Relaxed structures: Fm-3m YP(100) on P4mm PbTiO3(100)

1 cell of YP(100) on 1 of PbTiO3(100), with [01-1] along [010]; the film is strained by +3.1% and −2.8% in the plane and +0.2% along its normal. The learned potential PET-MAD placed the film on the substrate, for up to three pairs of terminations. DFT then relaxed up to 6 Å on each side of the interface, with the rest of the substrate held and the rest of the film rigid, and the same atoms of each slab alone.

The interface (15 O, 5 P, 5 Pb, 5 Ti and 5 Y atoms), relaxed in r2SCAN+rVV10:
35
Lattice="3.8953 0 0 0 4.1329 0 0 0 44.8" pbc="T T F"
O 1.945 2.581 6.859
Pb 0.01 3.959 6.87
O 1.941 0.439 8.719
Ti 1.952 2.214 8.706
O 3.893 2.579 8.738
O 1.944 2.558 10.711
Pb 0.008 4.118 10.735
O 1.948 0.443 12.644
Ti 1.948 2.231 12.644
O 0 2.542 12.644
Pb 0 0.016 14.592
O 1.948 2.542 14.592
O 1.948 0.443 16.54
Ti 1.948 2.231 16.54
O 0 2.542 16.54
Pb 0 0.016 18.488
O 1.948 2.542 18.488
O 1.948 0.452 20.431
Ti 1.948 2.227 20.434
O 0 2.555 20.434
O 1.948 2.563 22.373
Pb 0 4.109 22.361
Ti 1.948 2.236 24.362
O 0 2.595 24.37
O 1.948 0.426 24.454
Y 0 0.188 26.315
P 1.948 2.331 26.788
P 0.001 0.254 29.391
Y 1.949 2.324 29.498
Y 0.001 0.258 32.286
P 1.949 2.324 32.286
P 3.893 0.259 35.102
Y 1.948 2.325 35.13
Y 0.001 0.26 37.854
P 1.949 2.326 37.974

The strained slab of Fm-3m YP(100) alone (5 P and 5 Y atoms), relaxed in r2SCAN+rVV10:
10
Lattice="3.8953 0 0 0 4.1329 0 0 0 25.6" pbc="T T F"
P 1.949 2.358 7.11
Y 0.002 0.293 7.231
P 3.894 0.292 9.983
Y 1.948 2.356 9.955
Y 0.003 0.29 12.801
P 1.951 2.357 12.801
P 0 0.292 15.617
Y 1.95 2.358 15.646
Y 0.003 0.293 18.369
P 1.951 2.359 18.49

The interface (15 O, 5 P, 5 Pb, 5 Ti and 5 Y atoms), relaxed in r2SCAN+rVV10:
35
Lattice="3.8953 0 0 0 4.1329 0 0 0 44.8" pbc="T T F"
O 0.003 2.51 6.683
O 1.948 0.468 6.793
Ti 1.946 2.236 6.872
Pb 0 0.076 8.536
O 1.948 2.512 8.681
O 1.946 0.462 10.647
O 0.001 2.549 10.644
Ti 1.941 2.227 10.667
Pb 0 0.016 12.58
O 1.948 2.542 12.58
O 1.948 0.443 14.528
Ti 1.948 2.231 14.528
O 0 2.542 14.528
Pb 0 0.016 16.476
O 1.948 2.542 16.476
O 1.948 0.443 18.423
Ti 1.948 2.231 18.423
O 0 2.542 18.423
Pb 3.895 0.014 20.342
O 1.948 2.549 20.364
O 1.948 0.445 22.282
Ti 1.947 2.236 22.326
O 0 2.488 22.278
Pb 0 0.138 24.083
O 1.948 2.537 24.324
Y 1.948 2.407 26.648
P 0.001 0.335 26.846
P 1.949 2.388 29.598
Y 0.001 0.321 29.653
P 0.002 0.322 32.461
Y 1.949 2.388 32.461
Y 0.001 0.322 35.305
P 1.946 2.389 35.277
Y 1.949 2.391 38.029
P 0.002 0.324 38.149
